Relaxed structures from a DFT study of the fcc Rh(111) / 12.4 F atoms per nm² / fcc Rh(111) junction

They can include metastable forms and reference structures, such as a clean host or a free molecule. Learned potentials proposed many of the starting structures, and made any amorphous part.

The stack (F7Rh90), relaxed in r2SCAN under constraints:
97
Lattice="8.0627 0 0 -4.0313 6.9825 0 0 0 35" pbc="T T F"
Rh 0 1.552 6.5
Rh 2.688 1.552 6.5
Rh 5.375 1.552 6.5
Rh -1.344 3.879 6.5
Rh 1.344 3.879 6.5
Rh 4.031 3.879 6.5
Rh -2.688 6.207 6.5
Rh 0 6.207 6.5
Rh 2.688 6.207 6.5
Rh 1.344 0.776 8.694
Rh 4.031 0.776 8.694
Rh 6.719 0.776 8.694
Rh 0 3.103 8.694
Rh 2.688 3.103 8.694
Rh 5.375 3.103 8.694
Rh -1.344 5.431 8.694
Rh 1.344 5.431 8.694
Rh 4.031 5.431 8.694
Rh 5.37 0.004 10.871
Rh 8.058 0.001 10.878
Rh 1.347 2.331 10.877
Rh 4.03 2.33 10.87
Rh 6.718 2.325 10.87
Rh 0 4.648 10.872
Rh -2.685 4.655 10.87
Rh 2.694 4.658 10.872
Rh -1.343 6.978 10.878
Rh 5.383 1.548 13.067
Rh -0.001 1.551 13.089
Rh 2.685 1.557 13.088
Rh -1.343 3.891 13.068
Rh 1.333 3.874 13.069
Rh 4.022 3.877 13.068
Rh -2.684 6.21 13.088
Rh 0 6.222 13.07
Rh 2.699 6.203 13.07
Rh 1.344 0.778 15.217
Rh 4.044 0.79 15.227
Rh 6.709 0.766 15.226
Rh -0.017 3.112 15.227
Rh 2.682 3.12 15.227
Rh 5.375 3.105 15.175
Rh -1.328 5.431 15.226
Rh 1.344 5.432 15.176
Rh 4.034 5.416 15.227
F 6.637 0.361 17.249
F 1.343 0.783 17.249
F 4.127 1.211 17.249
F -0.421 2.98 17.248
F 2.359 3.394 17.248
F 4.351 5.142 17.249
F -0.939 5.578 17.249
Rh 1.34 0.78 19.28
Rh 4.041 0.792 19.271
Rh 6.706 0.768 19.271
Rh -0.02 3.113 19.271
Rh 2.679 3.122 19.27
Rh 5.372 3.107 19.322
Rh -1.331 5.433 19.271
Rh 1.34 5.434 19.322
Rh 4.03 5.418 19.271
Rh 5.38 1.549 21.43
Rh -0.004 1.553 21.409
Rh 2.681 1.559 21.409
Rh -1.346 3.893 21.429
Rh 1.329 3.876 21.428
Rh 4.019 3.879 21.429
Rh -2.688 6.212 21.409
Rh -0.004 6.224 21.427
Rh 2.695 6.204 21.427
Rh 5.366 0.006 23.626
Rh 8.055 0.003 23.619
Rh 1.343 2.333 23.62
Rh 4.026 2.332 23.627
Rh 6.714 2.327 23.627
Rh -2.688 4.657 23.627
Rh -0.004 4.65 23.626
Rh 2.691 4.659 23.625
Rh -1.346 6.98 23.619
Rh 1.34 0.778 25.803
Rh 4.028 0.778 25.803
Rh 6.715 0.778 25.803
Rh -0.004 3.105 25.803
Rh 2.684 3.105 25.803
Rh 5.372 3.105 25.803
Rh -1.347 5.433 25.803
Rh 1.34 5.433 25.803
Rh 4.028 5.433 25.803
Rh -0.004 1.553 27.997
Rh 2.684 1.553 27.997
Rh 5.372 1.553 27.997
Rh -1.347 3.881 27.997
Rh 1.34 3.881 27.997
Rh 4.028 3.881 27.997
Rh -2.691 6.208 27.997
Rh -0.004 6.208 27.997
Rh 2.684 6.208 27.997

The stack (F7Rh91), relaxed in r2SCAN under constraints:
98
Lattice="8.0627 0 0 -4.0313 6.9825 0 0 0 35" pbc="T T F"
Rh 0 1.552 6.5
Rh 2.688 1.552 6.5
Rh 5.375 1.552 6.5
Rh -1.344 3.879 6.5
Rh 1.344 3.879 6.5
Rh 4.031 3.879 6.5
Rh -2.688 6.207 6.5
Rh 0 6.207 6.5
Rh 2.688 6.207 6.5
Rh 1.344 0.776 8.694
Rh 4.031 0.776 8.694
Rh 6.719 0.776 8.694
Rh 0 3.103 8.694
Rh 2.688 3.103 8.694
Rh 5.375 3.103 8.694
Rh -1.344 5.431 8.694
Rh 1.344 5.431 8.694
Rh 4.031 5.431 8.694
Rh 0 0.001 10.853
Rh 5.375 0.002 10.853
Rh -1.343 2.326 10.859
Rh 1.343 2.326 10.852
Rh 4.029 2.327 10.857
Rh -0.003 4.654 10.853
Rh 2.688 4.654 10.857
Rh 5.374 4.656 10.857
Rh -1.343 6.981 10.855
Rh 0.003 1.55 13.032
Rh 5.371 1.545 13.091
Rh 2.703 1.556 13.059
Rh -1.34 3.887 13.091
Rh 1.348 3.898 13.07
Rh 4.038 3.876 13.103
Rh -2.683 6.192 13.059
Rh 0.011 6.201 13.094
Rh 2.673 6.194 13.07
Rh 1.372 2.332 15.194
Rh 6.715 2.332 15.196
Rh -1.333 6.978 15.203
Rh 4.042 6.959 15.194
Rh 4.029 2.318 15.27
Rh 0.014 4.637 15.268
Rh -2.679 4.663 15.269
Rh 2.693 4.654 15.271
Rh 1.368 6.981 15.269
F 5.373 0.009 17.323
F 2.393 0.173 17.323
Rh 0.63 1.19 17.323
F -1.119 2.201 17.323
F 4.057 2.309 17.323
F 2.694 4.645 17.323
F -2.662 4.65 17.323
F -0.013 4.662 17.323
Rh 4.028 2.318 19.376
Rh 0.013 4.637 19.378
Rh -2.68 4.663 19.377
Rh 2.692 4.654 19.376
Rh -1.334 6.978 19.443
Rh 1.367 6.981 19.378
Rh 1.371 2.332 19.453
Rh 6.714 2.332 19.45
Rh 4.041 6.96 19.452
Rh 4.037 3.876 21.544
Rh 5.37 1.546 21.555
Rh 0.002 1.551 21.614
Rh 2.702 1.556 21.588
Rh -1.341 3.887 21.555
Rh 1.347 3.898 21.577
Rh -2.684 6.193 21.587
Rh 0.01 6.201 21.552
Rh 2.672 6.194 21.576
Rh -0.001 0.001 23.793
Rh 5.374 0.002 23.793
Rh -1.344 2.326 23.787
Rh 1.342 2.326 23.794
Rh 4.028 2.327 23.79
Rh -0.004 4.654 23.793
Rh 2.687 4.654 23.789
Rh 5.373 4.656 23.789
Rh -1.344 6.982 23.791
Rh 1.343 0.776 25.952
Rh 4.03 0.776 25.952
Rh 6.718 0.776 25.952
Rh -0.001 3.103 25.952
Rh 2.687 3.103 25.952
Rh 5.374 3.103 25.952
Rh -1.345 5.431 25.952
Rh 1.343 5.431 25.952
Rh 4.03 5.431 25.952
Rh -0.001 1.552 28.146
Rh 2.687 1.552 28.146
Rh 5.374 1.552 28.146
Rh -1.345 3.879 28.146
Rh 1.343 3.879 28.146
Rh 4.03 3.879 28.146
Rh -2.689 6.207 28.146
Rh -0.001 6.207 28.146
Rh 2.687 6.207 28.146

The stack (F7Rh90), relaxed in r2SCAN under constraints:
97
Lattice="8.0627 0 0 -4.0313 6.9825 0 0 0 35" pbc="T T F"
Rh 0 1.552 6.5
Rh 2.688 1.552 6.5
Rh 5.375 1.552 6.5
Rh -1.344 3.879 6.5
Rh 1.344 3.879 6.5
Rh 4.031 3.879 6.5
Rh -2.688 6.207 6.5
Rh 0 6.207 6.5
Rh 2.688 6.207 6.5
Rh 1.344 0.776 8.694
Rh 4.031 0.776 8.694
Rh 6.719 0.776 8.694
Rh 0 3.103 8.694
Rh 2.688 3.103 8.694
Rh 5.375 3.103 8.694
Rh -1.344 5.431 8.694
Rh 1.344 5.431 8.694
Rh 4.031 5.431 8.694
Rh 0.001 0 10.849
Rh 5.375 4.654 10.849
Rh -1.344 2.328 10.857
Rh 1.343 2.327 10.856
Rh 4.03 2.327 10.854
Rh 0.001 4.654 10.857
Rh 2.686 4.653 10.858
Rh -1.343 6.982 10.857
Rh 1.344 6.982 10.854
Rh -2.689 6.206 13.04
Rh 5.372 1.55 13.09
Rh 0.003 1.554 13.068
Rh 2.691 1.553 13.095
Rh -1.341 3.881 13.073
Rh 1.345 3.88 13.098
Rh 4.031 3.876 13.066
Rh 0.003 6.208 13.093
Rh 2.685 6.212 13.068
Rh 5.386 -0.001 15.244
Rh -1.343 2.332 15.247
Rh 1.345 2.32 15.243
Rh 4.038 2.336 15.24
Rh -2.691 4.662 15.183
Rh -0.008 4.657 15.241
Rh 2.703 4.673 15.25
Rh -4.025 6.975 15.185
Rh -1.363 6.977 15.25
F 6.891 2.022 17.269
F 1.478 2.464 17.271
F 4.186 2.496 17.272
F -0.233 4.6 17.27
F 3.054 4.97 17.274
F -1.809 6.817 17.271
F 1.15 6.931 17.271
Rh 1.339 2.318 19.304
Rh 4.032 2.331 19.306
Rh 6.714 2.321 19.299
Rh -0.016 4.648 19.306
Rh 2.7 4.666 19.299
Rh -1.372 6.973 19.299
Rh 1.342 6.974 19.304
Rh 5.369 4.656 19.357
Rh 4.03 6.969 19.356
Rh 4.02 0.771 21.436
Rh -0.005 3.098 21.44
Rh 2.683 3.103 21.439
Rh 1.337 5.423 21.438
Rh 1.34 0.781 21.46
Rh 6.702 0.77 21.46
Rh 5.373 3.089 21.457
Rh -1.34 5.43 21.461
Rh 4.025 5.423 21.485
Rh -0.002 1.547 23.658
Rh 2.681 1.541 23.651
Rh 5.374 1.548 23.651
Rh -1.35 3.873 23.657
Rh 1.337 3.873 23.652
Rh 4.02 3.874 23.658
Rh -2.694 6.197 23.663
Rh -0.008 6.197 23.652
Rh 2.684 6.201 23.656
Rh 1.338 2.32 25.835
Rh 4.026 2.32 25.835
Rh 6.713 2.32 25.835
Rh -0.006 4.648 25.835
Rh 2.682 4.648 25.835
Rh 5.369 4.648 25.835
Rh -1.35 6.975 25.835
Rh 1.338 6.975 25.835
Rh 4.026 6.975 25.835
Rh 1.338 0.769 28.029
Rh 4.026 0.769 28.029
Rh 6.713 0.769 28.029
Rh -0.006 3.096 28.029
Rh 2.682 3.096 28.029
Rh 5.369 3.096 28.029
Rh -1.35 5.424 28.029
Rh 1.338 5.424 28.029
Rh 4.026 5.424 28.029

One of the parted halves (F7Rh48), relaxed in r2SCAN with the first 18 atoms held:
55
Lattice="8.0627 0 0 -4.0313 6.9825 0 0 0 35" pbc="T T F"
Rh 1.344 0.667 26.33
Rh 4.031 0.667 26.33
Rh 6.719 0.667 26.33
Rh 0 2.995 26.33
Rh 2.687 2.995 26.33
Rh 5.375 2.995 26.33
Rh -1.344 5.322 26.33
Rh 1.344 5.322 26.33
Rh 4.031 5.322 26.33
Rh 0 1.443 28.525
Rh 2.687 1.443 28.525
Rh 5.375 1.443 28.525
Rh -1.344 3.771 28.525
Rh 1.344 3.771 28.525
Rh 4.031 3.771 28.525
Rh -2.688 6.098 28.525
Rh 0 6.098 28.525
Rh 2.687 6.098 28.525
F 5.374 2.966 16.112
Rh -1.306 2.972 17.643
Rh 3.993 2.973 17.643
F 1.344 0.983 17.721
F 4.02 0.979 17.723
F 6.729 0.978 17.723
Rh 1.344 2.972 17.671
F -1.331 4.968 17.731
F 1.344 4.962 17.74
F 4.018 4.969 17.731
Rh 1.344 0.633 19.77
Rh 4.027 0.642 19.764
Rh 6.723 0.642 19.764
Rh 0.004 2.983 19.819
Rh 2.683 2.983 19.819
Rh 5.375 3 19.84
Rh -1.338 5.327 19.77
Rh 1.344 5.33 19.786
Rh 4.025 5.328 19.77
Rh 0.002 1.438 21.95
Rh 2.686 1.437 21.95
Rh 5.375 1.432 21.946
Rh -2.688 6.098 21.912
Rh -0.003 6.102 21.915
Rh 2.69 6.102 21.915
Rh -1.341 3.77 21.969
Rh 1.344 3.791 22.007
Rh 4.028 3.77 21.97
Rh 4.031 2.219 24.147
Rh 6.719 2.219 24.147
Rh -1.346 6.874 24.145
Rh 1.344 6.874 24.15
Rh 4.033 6.874 24.145
Rh 1.344 2.216 24.153
Rh -0.002 4.553 24.174
Rh 2.689 4.553 24.174
Rh 5.375 4.552 24.173

One of the parted halves (FRh45), relaxed in r2SCAN with the first 18 atoms held:
46
Lattice="8.0627 0 0 -4.0313 6.9825 0 0 0 35" pbc="T T F"
Rh 0 1.552 6.5
Rh 2.688 1.552 6.5
Rh 5.375 1.552 6.5
Rh -1.344 3.879 6.5
Rh 1.344 3.879 6.5
Rh 4.031 3.879 6.5
Rh -2.688 6.207 6.5
Rh 0 6.207 6.5
Rh 2.688 6.207 6.5
Rh 1.344 0.776 8.694
Rh 4.031 0.776 8.694
Rh 6.719 0.776 8.694
Rh 0 3.103 8.694
Rh 2.688 3.103 8.694
Rh 5.375 3.103 8.694
Rh -1.344 5.431 8.694
Rh 1.344 5.431 8.694
Rh 4.031 5.431 8.694
Rh 5.375 0 10.875
Rh 1.344 2.329 10.871
Rh 4.037 2.334 10.881
Rh 6.714 2.333 10.881
Rh -2.687 4.656 10.862
Rh -0.007 4.656 10.881
Rh 2.696 4.656 10.881
Rh -4.027 6.976 10.881
Rh -1.347 6.976 10.881
Rh 0.002 1.555 13.051
Rh 2.686 1.555 13.051
Rh 5.376 1.551 13.063
Rh -1.325 3.871 13.101
Rh 1.344 3.88 13.05
Rh 4.014 3.871 13.102
Rh -2.687 6.23 13.104
Rh 0.002 6.209 13.064
Rh 2.686 6.209 13.064
Rh 1.345 0.739 15.233
Rh 4.05 0.769 15.208
Rh 6.703 0.769 15.208
Rh -0.037 3.127 15.234
Rh 2.726 3.127 15.234
Rh 5.376 3.106 15.219
Rh -1.341 5.434 15.22
Rh 4.03 5.435 15.22
Rh 1.345 5.453 15.21
F 1.349 2.332 16.789

One of the parted halves (Rh45), relaxed in r2SCAN with the first 18 atoms held:
45
Lattice="8.0627 0 0 -4.0313 6.9825 0 0 0 35" pbc="T T F"
Rh 0 1.552 6.5
Rh 2.688 1.552 6.5
Rh 5.375 1.552 6.5
Rh -1.344 3.879 6.5
Rh 1.344 3.879 6.5
Rh 4.031 3.879 6.5
Rh -2.688 6.207 6.5
Rh 0 6.207 6.5
Rh 2.688 6.207 6.5
Rh 1.344 0.776 8.694
Rh 4.031 0.776 8.694
Rh 6.719 0.776 8.694
Rh 0 3.103 8.694
Rh 2.688 3.103 8.694
Rh 5.375 3.103 8.694
Rh -1.344 5.431 8.694
Rh 1.344 5.431 8.694
Rh 4.031 5.431 8.694
Rh 0 0.001 10.879
Rh 2.688 0.001 10.879
Rh 5.375 0.001 10.879
Rh -1.344 2.328 10.879
Rh 1.344 2.328 10.879
Rh 4.031 2.328 10.879
Rh -2.688 4.656 10.879
Rh 0 4.656 10.879
Rh 2.688 4.656 10.879
Rh 0 1.554 13.07
Rh 2.688 1.554 13.07
Rh 5.375 1.554 13.07
Rh -1.344 3.881 13.07
Rh 1.344 3.881 13.07
Rh 4.032 3.881 13.07
Rh -2.688 6.209 13.07
Rh 0 6.209 13.07
Rh 2.688 6.209 13.07
Rh 1.344 0.78 15.221
Rh 4.031 0.78 15.221
Rh 6.719 0.78 15.221
Rh 0 3.108 15.221
Rh 2.687 3.107 15.221
Rh 5.375 3.108 15.221
Rh -1.344 5.435 15.221
Rh 1.344 5.435 15.221
Rh 4.031 5.435 15.221

One of the parted halves (F7Rh48), relaxed in r2SCAN with the first 18 atoms held:
55
Lattice="8.0627 0 0 -4.0313 6.9825 0 0 0 35" pbc="T T F"
Rh 1.344 0.667 26.33
Rh 4.031 0.667 26.33
Rh 6.719 0.667 26.33
Rh 0 2.995 26.33
Rh 2.687 2.995 26.33
Rh 5.375 2.995 26.33
Rh -1.344 5.322 26.33
Rh 1.344 5.322 26.33
Rh 4.031 5.322 26.33
Rh 0 1.443 28.525
Rh 2.687 1.443 28.525
Rh 5.375 1.443 28.525
Rh -1.344 3.771 28.525
Rh 1.344 3.771 28.525
Rh 4.031 3.771 28.525
Rh -2.688 6.098 28.525
Rh 0 6.098 28.525
Rh 2.687 6.098 28.525
F -0.001 2.964 16.113
Rh -1.383 2.97 17.642
Rh 1.382 2.972 17.642
F 1.355 0.977 17.722
F 4.031 0.983 17.721
F 6.708 0.976 17.724
Rh 4.031 2.971 17.671
F -1.358 4.966 17.729
F 1.357 4.968 17.731
F 4.031 4.962 17.741
Rh 1.348 0.643 19.764
Rh 4.031 0.633 19.77
Rh 6.714 0.642 19.765
Rh 0 3.001 19.839
Rh 2.692 2.983 19.818
Rh 5.37 2.983 19.818
Rh -1.351 5.327 19.769
Rh 1.349 5.328 19.77
Rh 4.03 5.331 19.787
Rh 0 1.432 21.946
Rh 2.689 1.437 21.95
Rh 5.373 1.438 21.95
Rh -2.685 6.102 21.915
Rh -0.001 6.098 21.911
Rh 2.684 6.102 21.915
Rh -1.347 3.77 21.969
Rh 1.346 3.77 21.969
Rh 4.031 3.791 22.007
Rh 1.344 2.22 24.147
Rh 6.719 2.22 24.147
Rh -1.343 6.874 24.145
Rh 1.342 6.874 24.145
Rh 4.031 6.874 24.149
Rh 4.031 2.216 24.153
Rh 0 4.552 24.173
Rh 2.685 4.553 24.174
Rh 5.377 4.552 24.174

One of the parted halves (F7Rh48), relaxed in r2SCAN with the first 18 atoms held:
55
Lattice="8.0627 0 0 -4.0313 6.9825 0 0 0 35" pbc="T T F"
Rh 0 1.552 6.5
Rh 2.688 1.552 6.5
Rh 5.375 1.552 6.5
Rh -1.344 3.879 6.5
Rh 1.344 3.879 6.5
Rh 4.031 3.879 6.5
Rh -2.688 6.207 6.5
Rh 0 6.207 6.5
Rh 2.688 6.207 6.5
Rh 1.344 0.776 8.694
Rh 4.031 0.776 8.694
Rh 6.719 0.776 8.694
Rh 0 3.103 8.694
Rh 2.688 3.103 8.694
Rh 5.375 3.103 8.694
Rh -1.344 5.431 8.694
Rh 1.344 5.431 8.694
Rh 4.031 5.431 8.694
Rh 2.688 -0.001 10.875
Rh 5.377 0 10.879
Rh 8.061 0 10.879
Rh 1.344 2.328 10.878
Rh 4.032 2.328 10.878
Rh 6.719 2.324 10.872
Rh -2.689 4.661 10.85
Rh 0.002 4.661 10.85
Rh 2.688 4.66 10.852
Rh -1.344 3.9 13.017
Rh -0.002 1.546 13.075
Rh 2.688 1.54 13.079
Rh 5.377 1.546 13.075
Rh 1.341 3.879 13.055
Rh 4.034 3.879 13.055
Rh -2.69 6.21 13.11
Rh 0.003 6.21 13.11
Rh 2.688 6.206 13.113
Rh -0.004 3.091 15.206
Rh 2.688 3.109 15.185
Rh 5.38 3.091 15.206
Rh -1.344 5.439 15.238
Rh 6.719 0.742 15.255
Rh 1.34 0.751 15.26
Rh 4.036 0.751 15.26
Rh 1.338 5.436 15.255
Rh 4.038 5.436 15.255
F 1.333 1.088 17.301
F 4.042 1.089 17.301
F 6.719 1.092 17.303
F -1.343 5.072 17.285
F 1.331 5.078 17.295
F 4.045 5.079 17.295
Rh -1.343 3.082 17.354
Rh 1.306 3.082 17.382
Rh 4.07 3.083 17.382
F 2.688 3.075 18.912

One of the parted halves (Rh45), relaxed in r2SCAN with the first 18 atoms held:
45
Lattice="8.0627 0 0 -4.0313 6.9825 0 0 0 35" pbc="T T F"
Rh 1.344 0.667 26.33
Rh 4.031 0.667 26.33
Rh 6.719 0.667 26.33
Rh 0 2.995 26.33
Rh 2.687 2.995 26.33
Rh 5.375 2.995 26.33
Rh -1.344 5.322 26.33
Rh 1.344 5.322 26.33
Rh 4.031 5.322 26.33
Rh 0 1.443 28.525
Rh 2.687 1.443 28.525
Rh 5.375 1.443 28.525
Rh -1.344 3.771 28.525
Rh 1.344 3.771 28.525
Rh 4.031 3.771 28.525
Rh -2.688 6.098 28.525
Rh 0 6.098 28.525
Rh 2.687 6.098 28.525
Rh 1.343 0.672 19.803
Rh 4.031 0.672 19.803
Rh 6.718 0.672 19.803
Rh -0.001 3 19.804
Rh 2.687 3 19.803
Rh 5.375 3 19.803
Rh -1.344 5.327 19.803
Rh 1.343 5.328 19.803
Rh 4.031 5.327 19.803
Rh -0.001 1.446 21.955
Rh 2.687 1.446 21.954
Rh 5.375 1.446 21.955
Rh -1.344 3.774 21.955
Rh 1.343 3.773 21.955
Rh 4.031 3.774 21.954
Rh -2.688 6.101 21.955
Rh -0.001 6.101 21.955
Rh 2.687 6.101 21.954
Rh 1.343 2.22 24.145
Rh 4.031 2.221 24.145
Rh 6.719 2.221 24.145
Rh 0 4.548 24.145
Rh 2.687 4.548 24.145
Rh 5.375 4.548 24.145
Rh -1.344 6.875 24.145
Rh 1.344 6.875 24.145
Rh 4.031 6.876 24.146

One of the parted halves (FRh45), relaxed in r2SCAN with the first 18 atoms held:
46
Lattice="8.0627 0 0 -4.0313 6.9825 0 0 0 35" pbc="T T F"
Rh 0 1.552 6.5
Rh 2.688 1.552 6.5
Rh 5.375 1.552 6.5
Rh -1.344 3.879 6.5
Rh 1.344 3.879 6.5
Rh 4.031 3.879 6.5
Rh -2.688 6.207 6.5
Rh 0 6.207 6.5
Rh 2.688 6.207 6.5
Rh 1.344 0.776 8.694
Rh 4.031 0.776 8.694
Rh 6.719 0.776 8.694
Rh 0 3.103 8.694
Rh 2.688 3.103 8.694
Rh 5.375 3.103 8.694
Rh -1.344 5.431 8.694
Rh 1.344 5.431 8.694
Rh 4.031 5.431 8.694
Rh -0.001 0.001 10.862
Rh 2.679 0.002 10.88
Rh 5.382 0.002 10.88
Rh -1.341 2.322 10.881
Rh 1.34 2.322 10.88
Rh 4.032 2.328 10.875
Rh 0 4.657 10.871
Rh 2.692 4.662 10.881
Rh 5.37 4.662 10.881
Rh 0 6.208 13.05
Rh 0.001 1.576 13.103
Rh 2.69 1.556 13.064
Rh 5.373 1.555 13.064
Rh -1.342 3.883 13.051
Rh 1.342 3.883 13.051
Rh 4.032 3.88 13.063
Rh -2.669 6.199 13.101
Rh 2.67 6.199 13.1
Rh 1.346 0.781 15.219
Rh 4.032 0.799 15.21
Rh 6.718 0.78 15.219
Rh 0.001 3.067 15.232
Rh 2.704 3.098 15.208
Rh 5.358 3.097 15.208
Rh 4.032 5.434 15.218
Rh -1.382 5.456 15.234
Rh 1.383 5.456 15.232
F -0.013 4.663 16.788

One of the parted halves (F6Rh48), relaxed in r2SCAN with the first 18 atoms held:
54
Lattice="8.0627 0 0 -4.0313 6.9825 0 0 0 35" pbc="T T F"
Rh 1.344 0.667 26.33
Rh 4.031 0.667 26.33
Rh 6.719 0.667 26.33
Rh 0 2.995 26.33
Rh 2.687 2.995 26.33
Rh 5.375 2.995 26.33
Rh -1.344 5.322 26.33
Rh 1.344 5.322 26.33
Rh 4.031 5.322 26.33
Rh 0 1.443 28.525
Rh 2.687 1.443 28.525
Rh 5.375 1.443 28.525
Rh -1.344 3.771 28.525
Rh 1.344 3.771 28.525
Rh 4.031 3.771 28.525
Rh -2.688 6.098 28.525
Rh 0 6.098 28.525
Rh 2.687 6.098 28.525
F 1.345 0.985 17.71
F 4.033 0.98 17.711
F 6.718 0.973 17.711
Rh -1.345 2.96 17.659
Rh 1.343 2.973 17.659
Rh 4.031 2.969 17.659
F -1.346 4.952 17.721
F 1.343 4.964 17.722
F 4.029 4.96 17.722
Rh 1.343 0.634 19.767
Rh 4.03 0.633 19.768
Rh 6.718 0.632 19.768
Rh 0 2.995 19.831
Rh 2.687 2.995 19.831
Rh 5.374 2.995 19.831
Rh -1.345 5.333 19.775
Rh 1.342 5.335 19.777
Rh 4.03 5.334 19.776
Rh -0.001 1.433 21.949
Rh 2.687 1.433 21.949
Rh 5.375 1.433 21.949
Rh -2.688 6.1 21.917
Rh -0.001 6.1 21.917
Rh 2.687 6.1 21.918
Rh -1.344 3.769 21.975
Rh 1.343 3.769 21.975
Rh 4.031 3.77 21.975
Rh 1.344 2.218 24.149
Rh 4.031 2.219 24.148
Rh 6.719 2.219 24.148
Rh -1.344 6.873 24.146
Rh 1.344 6.873 24.146
Rh 4.031 6.873 24.146
Rh 0 4.552 24.173
Rh 2.687 4.552 24.173
Rh 5.375 4.552 24.173
